Relaxed structures from a DFT study of an adlayer of EtCp on Mo(110)

They can include metastable forms and reference structures, such as a clean host or a free molecule. Learned potentials proposed many of the starting structures, and made any amorphous part.

A slab (C42H54Mo100), relaxed in rev-vdW-DF2 with the first 50 atoms held:
196
Lattice="13.6343 0 0 -4.5448 12.8545 0 0 0 27.5" pbc="T T F"
Mo 0 0 6
Mo 2.727 0 6
Mo 5.454 0 6
Mo 8.181 0 6
Mo 10.907 0 6
Mo -0.909 2.571 6
Mo 1.818 2.571 6
Mo 4.545 2.571 6
Mo 7.272 2.571 6
Mo 9.998 2.571 6
Mo -1.818 5.142 6
Mo 0.909 5.142 6
Mo 3.636 5.142 6
Mo 6.363 5.142 6
Mo 9.089 5.142 6
Mo -2.727 7.713 6
Mo 0 7.713 6
Mo 2.727 7.713 6
Mo 5.454 7.713 6
Mo 8.181 7.713 6
Mo -3.636 10.284 6
Mo -0.909 10.284 6
Mo 1.818 10.284 6
Mo 4.545 10.284 6
Mo 7.272 10.284 6
Mo 0.909 1.286 8.226
Mo 3.636 1.286 8.226
Mo 6.363 1.286 8.226
Mo 9.089 1.286 8.226
Mo 11.816 1.286 8.226
Mo 0 3.856 8.226
Mo 2.727 3.856 8.226
Mo 5.454 3.856 8.226
Mo 8.181 3.856 8.226
Mo 10.907 3.856 8.226
Mo -0.909 6.427 8.226
Mo 1.818 6.427 8.226
Mo 4.545 6.427 8.226
Mo 7.272 6.427 8.226
Mo 9.999 6.427 8.226
Mo -1.818 8.998 8.226
Mo 0.909 8.998 8.226
Mo 3.636 8.998 8.226
Mo 6.363 8.998 8.226
Mo 9.089 8.998 8.226
Mo -2.727 11.569 8.226
Mo 0 11.569 8.226
Mo 2.727 11.569 8.226
Mo 5.454 11.569 8.226
Mo 8.181 11.569 8.226
Mo 8.183 0.01 10.444
Mo 1.811 2.563 10.417
Mo 3.62 5.133 10.438
Mo 9.092 5.125 10.371
Mo -2.697 7.725 10.442
Mo 5.427 7.715 10.425
Mo 8.182 7.701 10.428
Mo -0.893 10.291 10.445
Mo 1.827 10.287 10.446
Mo 7.265 10.271 10.423
Mo 9.999 10.268 10.441
Mo 0.933 12.844 10.435
Mo 9.071 12.839 10.426
Mo 2.733 0.007 10.477
Mo 10.868 0.015 10.475
Mo -0.886 2.562 10.482
Mo 4.543 2.558 10.453
Mo 7.256 2.558 10.458
Mo 10.028 2.563 10.471
Mo 0.867 5.146 10.467
Mo 11.815 5.139 10.454
Mo 6.328 5.158 10.48
Mo 0.011 7.718 10.454
Mo 2.72 7.715 10.496
Mo 4.543 10.289 10.489
Mo 8.218 3.918 12.503
Mo 7.255 6.427 12.533
Mo 9.944 6.376 12.517
Mo 6.477 9.001 12.538
Mo 8.201 11.577 12.537
Mo 3.707 1.294 12.559
Mo 10.934 3.835 12.618
Mo -0.054 3.905 12.576
Mo 2.745 3.872 12.554
Mo -1.858 8.962 12.581
Mo -2.744 11.603 12.645
Mo 11.876 1.24 12.696
Mo 0.97 1.333 12.726
Mo 6.404 1.399 12.65
Mo 1.789 6.394 12.681
Mo 9.142 8.947 12.688
Mo 0.929 9.063 12.685
Mo 3.665 9.054 12.656
Mo 5.397 11.544 12.728
Mo -0.046 11.639 12.688
Mo 2.697 11.578 12.661
Mo 9.105 1.26 12.811
Mo 5.386 3.871 12.815
Mo -0.931 6.45 12.798
Mo 4.544 6.48 12.781
C 5.373 9.621 14.402
C 9.199 3.167 14.468
H 4.51 8.887 14.479
C 8.039 12.76 14.545
C 7.559 1.518 14.631
C 6.831 2.838 14.611
C 7.902 3.883 14.632
C 3.745 4.094 14.623
C 2.47 4.903 14.57
C 9.627 7.434 14.575
C -1.685 7.931 14.628
C 10.584 8.58 14.55
C 2.258 9.976 14.621
C 9.192 11.799 14.56
C 13.157 1.262 14.68
C 4.858 5.081 14.736
C 10.399 6.197 14.743
C 2.877 6.331 14.662
C -3.225 12.636 14.65
H 10.139 3.623 14.833
C 0.941 9.368 14.841
C 2.121 11.445 14.791
C 0.964 1.178 14.934
C 9.01 1.739 14.879
C -1.81 6.504 14.92
H 6.649 7.864 14.904
C 6.588 8.955 14.924
C 4.308 6.429 14.986
C 0.01 10.479 14.974
C 0.693 11.719 15.011
H 2.215 7.067 15.134
H 8.656 7.508 15.068
C 5.312 10.897 15.114
H -2.311 12.237 15.101
H 7.154 12.501 15.115
H 7.105 0.732 15.22
H 12.589 2.06 15.163
H 1.613 4.566 15.159
H -0.95 8.444 15.234
H -3.198 9.418 15.246
H 3.082 9.507 15.158
H 9.09 10.907 15.184
H 4.435 11.531 15.155
H 4.975 0.993 15.345
H 3.754 3.207 15.262
H 7.815 4.766 15.276
H 5.744 4.856 15.333
H 9.936 5.369 15.275
H -1.023 10.375 15.307
H 6.046 2.903 15.378
H -0.722 3.973 15.393
H 0.837 8.449 15.42
H 2.827 11.932 15.467
C 4.748 0.029 15.836
H -0.89 12.835 15.91
H 2.68 1.846 16.037
H 0.027 6.296 16.017
C 7.062 9.713 16.047
C 1.584 1.896 16.103
H 1.317 2.961 16.084
C -1.026 5.978 16.109
C 6.294 10.868 16.142
C 9.614 1.314 16.2
H 10.714 1.387 16.153
C -1.08 4.473 16.311
C 4.669 7.061 16.323
H 9.38 0.256 16.387
H 4.411 8.133 16.36
H 11.528 4.12 16.503
H 5.757 7.002 16.483
H 9.025 8.994 16.583
H 6.414 11.634 16.907
H -1.422 6.481 17.019
C 8.067 9.249 17.064
H -0.455 4.154 17.159
C 5.313 0.017 17.267
H 6.407 0.125 17.281
H 9.361 3.213 17.27
C 1.133 1.288 17.44
C 9.096 2.15 17.381
H 2.873 6.424 17.408
H 1.428 0.229 17.513
H 0.037 1.336 17.544
H 7.999 2.09 17.456
H 4.221 5.268 17.496
C 3.968 6.34 17.485
H 7.711 8.292 17.496
H 8.716 11.199 17.792
H 0.519 11.926 17.773
H 4.886 0.845 17.854
C 8.331 10.247 18.19
H 1.581 1.826 18.289
H 9.522 1.793 18.331
H 4.273 6.774 18.449
H 7.416 10.468 18.759
H 9.077 9.849 18.894

A slab (C42H54Mo100), relaxed in rev-vdW-DF2 with the first 50 atoms held:
196
Lattice="13.6343 0 0 -4.5448 12.8545 0 0 0 27.5" pbc="T T F"
Mo 0 0 6
Mo 2.727 0 6
Mo 5.454 0 6
Mo 8.181 0 6
Mo 10.907 0 6
Mo -0.909 2.571 6
Mo 1.818 2.571 6
Mo 4.545 2.571 6
Mo 7.272 2.571 6
Mo 9.998 2.571 6
Mo -1.818 5.142 6
Mo 0.909 5.142 6
Mo 3.636 5.142 6
Mo 6.363 5.142 6
Mo 9.089 5.142 6
Mo -2.727 7.713 6
Mo 0 7.713 6
Mo 2.727 7.713 6
Mo 5.454 7.713 6
Mo 8.181 7.713 6
Mo -3.636 10.284 6
Mo -0.909 10.284 6
Mo 1.818 10.284 6
Mo 4.545 10.284 6
Mo 7.272 10.284 6
Mo 0.909 1.286 8.226
Mo 3.636 1.286 8.226
Mo 6.363 1.286 8.226
Mo 9.089 1.286 8.226
Mo 11.816 1.286 8.226
Mo 0 3.856 8.226
Mo 2.727 3.856 8.226
Mo 5.454 3.856 8.226
Mo 8.181 3.856 8.226
Mo 10.907 3.856 8.226
Mo -0.909 6.427 8.226
Mo 1.818 6.427 8.226
Mo 4.545 6.427 8.226
Mo 7.272 6.427 8.226
Mo 9.999 6.427 8.226
Mo -1.818 8.998 8.226
Mo 0.909 8.998 8.226
Mo 3.636 8.998 8.226
Mo 6.363 8.998 8.226
Mo 9.089 8.998 8.226
Mo -2.727 11.569 8.226
Mo 0 11.569 8.226
Mo 2.727 11.569 8.226
Mo 5.454 11.569 8.226
Mo 8.181 11.569 8.226
Mo 7.284 2.584 10.384
Mo 0.917 5.131 10.43
Mo 3.624 5.149 10.421
Mo 2.737 7.692 10.429
Mo -0.923 10.279 10.428
Mo -4.539 12.842 10.437
Mo 6.369 12.848 10.38
Mo 2.706 0.004 10.455
Mo -0.898 2.59 10.465
Mo 1.82 2.575 10.465
Mo 4.532 2.584 10.453
Mo 9.988 2.583 10.455
Mo -1.812 5.153 10.47
Mo 6.346 5.157 10.483
Mo 9.111 5.166 10.461
Mo -0.019 7.726 10.478
Mo 5.456 7.71 10.481
Mo 8.17 7.729 10.466
Mo 10.904 7.719 10.463
Mo -3.61 10.258 10.472
Mo 1.823 10.282 10.453
Mo 4.539 10.274 10.462
Mo 7.263 10.292 10.475
Mo 0.911 12.845 10.461
Mo 3.662 12.83 10.473
Mo 11.775 1.217 12.488
Mo 6.418 1.307 12.517
Mo 9.122 1.269 12.539
Mo 5.429 3.847 12.546
Mo -0.888 6.392 12.544
Mo 0.986 9.022 12.546
Mo 3.617 9.033 12.544
Mo 8.139 3.811 12.626
Mo 1.801 6.439 12.619
Mo 9.068 9.048 12.565
Mo -2.752 11.543 12.559
Mo 0.038 11.593 12.585
Mo 8.203 11.573 12.586
Mo 3.62 1.243 12.741
Mo -0.085 3.783 12.671
Mo 2.713 3.877 12.669
Mo 9.953 6.338 12.668
Mo 7.3 6.444 12.692
Mo 5.429 11.587 12.659
Mo 0.922 1.276 12.799
Mo 10.928 3.899 12.814
Mo 4.535 6.389 12.794
Mo 6.357 8.958 12.761
Mo 2.637 11.689 12.889
Mo -1.748 9.033 12.965
C 12.795 0.604 14.465
C 5.56 1.619 14.55
C 4.6 9.278 14.539
C 4.319 10.744 14.479
C 11.728 1.625 14.612
C 0.244 2.665 14.638
C 12.389 2.968 14.633
C 4.346 4.666 14.562
C 7.639 5.153 14.575
C 2.884 6.465 14.647
C 10.391 8.973 14.595
C -0.385 12.611 14.609
C 6.49 0.421 14.691
C 9.426 3.677 14.703
C 10.01 5.04 14.676
C 2.088 5.22 14.668
H 9.271 8.926 14.673
C 1.051 12.083 14.651
C 4.187 1.195 14.813
C 7.992 3.769 14.795
C 2.997 4.089 14.776
C 8.843 6.017 14.759
C -2.471 10.193 14.756
H -2.92 11.203 14.829
H 8.044 12.441 14.827
C 0.465 1.21 14.884
H 6.674 5.519 14.933
C 4.311 6.124 14.922
C -2.342 7.878 14.902
H 3.331 11.054 14.88
H 5.192 4.115 14.99
H 3.853 8.622 14.998
C 5.973 9.142 15.031
C 5.54 11.424 14.97
H 5.876 2.515 15.073
H 1.1 5.176 15.123
H 11.036 6.847 15.062
H 2.485 7.367 15.115
H 9.92 2.854 15.212
H 0.867 3.32 15.241
C -1.154 9.809 15.188
H -1.165 12.095 15.158
H 10.885 1.403 15.272
C -1.093 8.412 15.304
H 7.397 3.055 15.35
H 12.092 3.663 15.432
H 10.829 5.214 15.388
H 0.185 6.721 15.412
C 6.48 10.412 15.364
H 1.246 11.305 15.407
H 5.543 12.428 15.386
H 2.81 3.27 15.468
H 6.342 8.232 15.486
H -0.348 10.449 15.513
H 8.279 1.255 15.621
H 3.594 1.672 15.593
H 8.534 11.004 15.802
C 7.47 0.543 15.862
H 7.799 7.391 16.043
C -0.008 7.644 15.976
H 0.923 8.234 15.961
H 3.428 12.439 16.041
C 8.714 6.783 16.088
C 1.042 0.754 16.211
H 2.128 0.911 16.261
C 4.794 6.476 16.329
H 9.529 7.489 16.276
C 7.651 10.565 16.294
H -3.652 12.519 16.305
H 5.882 6.33 16.429
H 4.606 7.54 16.536
H 7.97 9.558 16.607
H 6.371 1.962 17.148
C 6.792 0.946 17.181
H 7.778 5.151 17.238
H 4.328 4.574 17.326
C 8.623 5.852 17.309
H 7.008 12.421 17.258
H 5.967 0.256 17.419
H 12.93 1.388 17.375
C 0.392 1.458 17.413
H 0.656 2.526 17.432
H 9.54 5.252 17.424
C 4.104 5.647 17.425
H 3.009 5.764 17.382
C -0.384 7.293 17.423
H -1.298 6.68 17.454
C 7.292 11.395 17.532
H 0.425 6.723 17.904
H 7.515 0.909 18.011
H -0.566 8.201 18.018
H 6.445 10.944 18.07
H 8.493 6.445 18.228
H 8.147 11.455 18.222
H 0.731 1.012 18.361
H 4.443 5.973 18.42

A slab (C49H63Mo100), relaxed in rev-vdW-DF2 with the first 50 atoms held:
212
Lattice="13.6343 0 0 -4.5448 12.8545 0 0 0 27.5" pbc="T T F"
Mo 0 0 6
Mo 2.727 0 6
Mo 5.454 0 6
Mo 8.181 0 6
Mo 10.907 0 6
Mo -0.909 2.571 6
Mo 1.818 2.571 6
Mo 4.545 2.571 6
Mo 7.272 2.571 6
Mo 9.998 2.571 6
Mo -1.818 5.142 6
Mo 0.909 5.142 6
Mo 3.636 5.142 6
Mo 6.363 5.142 6
Mo 9.089 5.142 6
Mo -2.727 7.713 6
Mo 0 7.713 6
Mo 2.727 7.713 6
Mo 5.454 7.713 6
Mo 8.181 7.713 6
Mo -3.636 10.284 6
Mo -0.909 10.284 6
Mo 1.818 10.284 6
Mo 4.545 10.284 6
Mo 7.272 10.284 6
Mo 0.909 1.286 8.226
Mo 3.636 1.286 8.226
Mo 6.363 1.286 8.226
Mo 9.089 1.286 8.226
Mo 11.816 1.286 8.226
Mo 0 3.856 8.226
Mo 2.727 3.856 8.226
Mo 5.454 3.856 8.226
Mo 8.181 3.856 8.226
Mo 10.907 3.856 8.226
Mo -0.909 6.427 8.226
Mo 1.818 6.427 8.226
Mo 4.545 6.427 8.226
Mo 7.272 6.427 8.226
Mo 9.999 6.427 8.226
Mo -1.818 8.998 8.226
Mo 0.909 8.998 8.226
Mo 3.636 8.998 8.226
Mo 6.363 8.998 8.226
Mo 9.089 8.998 8.226
Mo -2.727 11.569 8.226
Mo 0 11.569 8.226
Mo 2.727 11.569 8.226
Mo 5.454 11.569 8.226
Mo 8.181 11.569 8.226
Mo 2.697 0.003 10.421
Mo 8.181 0.016 10.445
Mo 10.893 0.001 10.44
Mo 7.285 2.579 10.441
Mo -1.8 5.144 10.431
Mo 3.636 5.145 10.42
Mo 2.725 7.735 10.437
Mo 5.468 7.714 10.401
Mo 10.873 7.699 10.449
Mo -3.638 10.302 10.445
Mo -0.922 10.292 10.42
Mo 1.81 10.286 10.394
Mo 5.44 0.007 10.461
Mo 13.625 0.01 10.483
Mo -0.901 2.583 10.459
Mo 1.838 2.563 10.468
Mo 4.546 2.588 10.48
Mo 10.002 2.576 10.461
Mo 0.945 5.144 10.466
Mo 6.386 5.126 10.453
Mo 9.116 5.126 10.487
Mo -0.001 7.717 10.46
Mo 8.155 7.701 10.466
Mo 4.523 10.287 10.479
Mo 7.27 10.31 10.466
Mo 4.573 6.463 12.516
Mo -0.031 11.554 12.502
Mo 9.042 1.242 12.595
Mo -0.002 3.82 12.579
Mo 5.461 3.812 12.602
Mo 7.306 6.441 12.631
Mo 10.062 6.464 12.603
Mo 0.846 8.939 12.602
Mo -1.875 9.03 12.644
Mo 3.576 8.962 12.562
Mo 8.105 11.514 12.643
Mo 11.801 1.225 12.749
Mo 0.865 1.285 12.692
Mo 3.625 1.272 12.654
Mo 6.403 1.277 12.677
Mo 8.111 3.947 12.706
Mo 10.894 3.872 12.726
Mo -0.887 6.39 12.678
Mo 1.832 6.455 12.682
Mo 6.264 8.976 12.669
Mo 9.075 9.011 12.718
Mo 2.605 11.475 12.667
Mo -2.727 11.594 12.734
Mo 5.412 11.587 12.686
Mo 2.75 3.922 12.831
C -0.582 2.318 14.488
C -1.053 3.75 14.527
C -1.988 7.362 14.483
C 7.471 8.177 14.49
C -0.439 9.122 14.541
C 6.907 10.468 14.53
C -0.868 12.462 14.519
C 4.559 12.775 14.518
C 1.429 0.163 14.631
C 7.959 0.894 14.572
C 2.255 1.397 14.645
C 4.372 4.444 14.585
C 4.749 5.882 14.628
C 3.49 6.634 14.602
C 0.337 7.836 14.589
C 8.419 10.327 14.603
C 3.965 11.421 14.592
C 6.742 0.071 14.681
H 8.728 3.604 14.652
C 2.388 5.63 14.675
C -1.864 8.811 14.71
C 3.656 1.057 14.767
C 10.733 2.386 14.796
C -0.673 6.754 14.848
C 8.736 8.893 14.791
C 6.329 9.101 14.792
H 0.025 11.902 14.826
C 11.882 1.464 14.896
C 11.164 3.762 14.866
H -0.391 4.501 14.948
H 10.749 6.873 14.905
H 7.388 7.154 14.9
C 2.549 11.528 14.907
C -2.197 11.88 14.87
H 5.085 3.724 15.011
C 2.955 4.307 14.985
H -0.05 10.006 15.029
H 4.503 10.594 15.039
H 0.277 2.137 15.123
H 1.904 2.315 15.078
C 7.933 4.242 15.114
H 3.395 7.613 15.087
H 6.478 11.277 15.127
H 0.494 0.142 15.185
H 9.939 0.133 15.175
H 5.862 0.474 15.186
H 1.465 5.86 15.197
H 5.609 6.176 15.23
H 1.217 7.829 15.241
H 9.005 11.047 15.174
H 8.049 1.727 15.269
H 9.794 2.109 15.265
H 4.349 1.62 15.393
H 9.179 6.096 15.422
H -2.518 9.331 15.391
H 10.662 4.494 15.499
H 9.394 8.539 15.591
C 8.43 5.415 15.818
H 6.531 2.65 15.945
H 2.211 9.668 15.953
C 7.051 3.598 16.08
C 5.612 8.824 16.11
H 4.581 9.215 16.132
C 2.029 10.748 16.091
C 11.989 0.7 16.219
H 5.511 7.736 16.231
H 0.943 10.873 16.213
H 8.137 12.701 16.159
C -0.67 6.19 16.278
C -2.272 11.329 16.301
C 2.624 3.822 16.397
H -1.54 5.534 16.42
H 11.012 0.259 16.479
H 1.542 3.604 16.493
H 0.214 5.562 16.486
H -1.476 10.587 16.464
H -3.227 10.805 16.485
H 3.155 2.886 16.627
C 7.819 5.512 17.051
C 6.966 4.364 17.227
H 3.406 0.069 17.299
H 1.647 0.326 17.313
H -0.231 2.026 17.253
H 4.054 5.175 17.342
H -1.638 7.897 17.26
H 0.14 7.965 17.296
C 6.375 9.37 17.325
H 6.443 10.47 17.303
C 12.393 1.609 17.39
H 2.384 5.779 17.362
C -0.726 7.287 17.354
H 7.401 8.972 17.355
H 3.781 11.101 17.366
C 2.689 11.232 17.394
C -2.111 12.414 17.38
H 11.693 2.452 17.492
C 3.003 4.873 17.453
H 2.485 12.302 17.557
H 7.971 6.305 17.786
H 12.391 1.045 18.335
H 5.45 3.276 18.276
H 5.871 9.081 18.259
H 2.299 10.674 18.259
H -0.729 6.828 18.354
H -2.169 11.957 18.38
C 6.265 3.986 18.497
H 2.866 4.469 18.467
H 5.793 4.872 18.956
H 7.677 2.436 19.097
C 7.227 3.35 19.514
H 8.047 4.04 19.761
H 6.707 3.086 20.447

A slab (C49H63Mo100), relaxed in rev-vdW-DF2 with the first 50 atoms held:
212
Lattice="13.6343 0 0 -4.5448 12.8545 0 0 0 27.5" pbc="T T F"
Mo 0 0 6
Mo 2.727 0 6
Mo 5.454 0 6
Mo 8.181 0 6
Mo 10.907 0 6
Mo -0.909 2.571 6
Mo 1.818 2.571 6
Mo 4.545 2.571 6
Mo 7.272 2.571 6
Mo 9.998 2.571 6
Mo -1.818 5.142 6
Mo 0.909 5.142 6
Mo 3.636 5.142 6
Mo 6.363 5.142 6
Mo 9.089 5.142 6
Mo -2.727 7.713 6
Mo 0 7.713 6
Mo 2.727 7.713 6
Mo 5.454 7.713 6
Mo 8.181 7.713 6
Mo -3.636 10.284 6
Mo -0.909 10.284 6
Mo 1.818 10.284 6
Mo 4.545 10.284 6
Mo 7.272 10.284 6
Mo 0.909 1.286 8.226
Mo 3.636 1.286 8.226
Mo 6.363 1.286 8.226
Mo 9.089 1.286 8.226
Mo 11.816 1.286 8.226
Mo 0 3.856 8.226
Mo 2.727 3.856 8.226
Mo 5.454 3.856 8.226
Mo 8.181 3.856 8.226
Mo 10.907 3.856 8.226
Mo -0.909 6.427 8.226
Mo 1.818 6.427 8.226
Mo 4.545 6.427 8.226
Mo 7.272 6.427 8.226
Mo 9.999 6.427 8.226
Mo -1.818 8.998 8.226
Mo 0.909 8.998 8.226
Mo 3.636 8.998 8.226
Mo 6.363 8.998 8.226
Mo 9.089 8.998 8.226
Mo -2.727 11.569 8.226
Mo 0 11.569 8.226
Mo 2.727 11.569 8.226
Mo 5.454 11.569 8.226
Mo 8.181 11.569 8.226
Mo 2.698 0.003 10.421
Mo 8.181 0.016 10.445
Mo 10.892 0 10.44
Mo 7.285 2.579 10.442
Mo -1.8 5.144 10.431
Mo 3.636 5.145 10.42
Mo 2.724 7.735 10.436
Mo 5.468 7.715 10.4
Mo 10.873 7.699 10.449
Mo -3.637 10.302 10.445
Mo -0.922 10.292 10.42
Mo 1.81 10.286 10.394
Mo 5.44 0.007 10.461
Mo 13.625 0.009 10.483
Mo -0.901 2.583 10.459
Mo 1.838 2.562 10.468
Mo 4.546 2.588 10.48
Mo 10.002 2.576 10.461
Mo 0.946 5.144 10.466
Mo 6.386 5.126 10.453
Mo 9.116 5.126 10.487
Mo -0.001 7.717 10.46
Mo 8.155 7.701 10.467
Mo 4.523 10.287 10.479
Mo 7.27 10.31 10.466
Mo 4.573 6.464 12.513
Mo -0.03 11.554 12.502
Mo 9.042 1.241 12.595
Mo -0.002 3.819 12.579
Mo 5.459 3.814 12.606
Mo 7.306 6.441 12.63
Mo 10.062 6.463 12.603
Mo 0.847 8.938 12.602
Mo -1.875 9.029 12.644
Mo 3.576 8.962 12.562
Mo 8.104 11.513 12.643
Mo 11.8 1.225 12.749
Mo 0.865 1.284 12.692
Mo 3.625 1.271 12.655
Mo 6.402 1.277 12.677
Mo 8.11 3.947 12.707
Mo 10.894 3.871 12.725
Mo -0.886 6.389 12.677
Mo 1.833 6.454 12.682
Mo 6.264 8.976 12.669
Mo 9.075 9.011 12.718
Mo 2.604 11.475 12.667
Mo -2.727 11.592 12.733
Mo 5.411 11.586 12.686
Mo 2.749 3.921 12.832
C -0.583 2.316 14.488
C -1.053 3.748 14.526
C -1.987 7.36 14.483
C 7.471 8.176 14.489
C -0.439 9.121 14.541
C 6.907 10.467 14.53
C -0.868 12.461 14.52
C 4.558 12.775 14.518
C 1.428 0.161 14.631
C 7.958 0.894 14.572
C 2.254 1.395 14.645
C 4.369 4.432 14.59
C 4.752 5.869 14.626
C 3.495 6.627 14.6
C 0.338 7.836 14.589
C 8.419 10.326 14.603
C 3.965 11.421 14.593
C 6.741 0.071 14.682
H 8.728 3.601 14.654
C 2.39 5.627 14.675
C -1.863 8.81 14.71
C 3.654 1.055 14.767
C 10.732 2.385 14.796
C -0.671 6.753 14.847
C 8.736 8.892 14.791
C 6.328 9.099 14.79
H 0.025 11.901 14.826
C 11.881 1.462 14.896
C 11.163 3.761 14.866
H -0.391 4.5 14.946
H 10.75 6.871 14.905
H 7.388 7.153 14.899
C 2.548 11.528 14.907
C -2.197 11.879 14.87
H 5.077 3.71 15.022
C 2.951 4.303 14.988
H -0.05 10.005 15.028
H 4.502 10.594 15.04
H 0.276 2.135 15.123
H 1.902 2.313 15.077
C 7.933 4.24 15.116
H 3.405 7.605 15.088
H 6.477 11.275 15.127
H 0.493 0.14 15.184
H 9.939 0.133 15.175
H 5.862 0.474 15.186
H 1.467 5.862 15.195
H 5.613 6.162 15.227
H 1.218 7.829 15.241
H 9.004 11.046 15.175
H 8.048 1.728 15.268
H 9.793 2.108 15.265
H 4.347 1.619 15.394
H 9.18 6.094 15.419
H -2.517 9.329 15.391
H 10.661 4.493 15.499
H 9.393 8.538 15.591
C 8.431 5.415 15.817
H 2.207 9.666 15.949
H 6.532 2.65 15.952
C 7.051 3.598 16.083
C 5.61 8.819 16.107
H 4.579 9.21 16.128
C 2.028 10.747 16.091
C 11.988 0.698 16.218
H 5.51 7.732 16.226
H 0.941 10.874 16.213
H 8.137 12.699 16.158
C -0.668 6.189 16.277
C -2.272 11.328 16.301
C 2.614 3.819 16.398
H -1.538 5.532 16.419
H 11.012 0.257 16.479
H 1.53 3.604 16.491
H 0.216 5.561 16.484
H -1.476 10.586 16.465
H -3.227 10.803 16.485
H 3.141 2.881 16.63
C 7.819 5.516 17.05
C 6.966 4.368 17.229
H 3.405 0.067 17.299
H 1.646 0.325 17.313
H -0.232 2.024 17.252
H 4.046 5.167 17.346
H -1.635 7.894 17.26
H 0.142 7.963 17.295
C 6.372 9.365 17.324
H 6.439 10.464 17.304
C 12.393 1.605 17.39
H 2.377 5.777 17.364
C -0.724 7.285 17.354
H 7.398 8.967 17.355
H 3.78 11.092 17.366
C 2.689 11.226 17.394
C -2.112 12.413 17.38
H 11.692 2.448 17.494
C 2.993 4.869 17.455
H 2.487 12.296 17.56
H 7.971 6.311 17.782
H 12.392 1.04 18.335
H 5.452 3.278 18.278
H 5.866 9.074 18.258
H 2.297 10.667 18.258
H -0.726 6.825 18.353
H -2.171 11.956 18.38
C 6.262 3.995 18.498
H 2.853 4.465 18.469
H 5.783 4.881 18.95
H 7.684 2.46 19.114
C 7.223 3.372 19.524
H 8.036 4.07 19.773
H 6.7 3.108 20.455
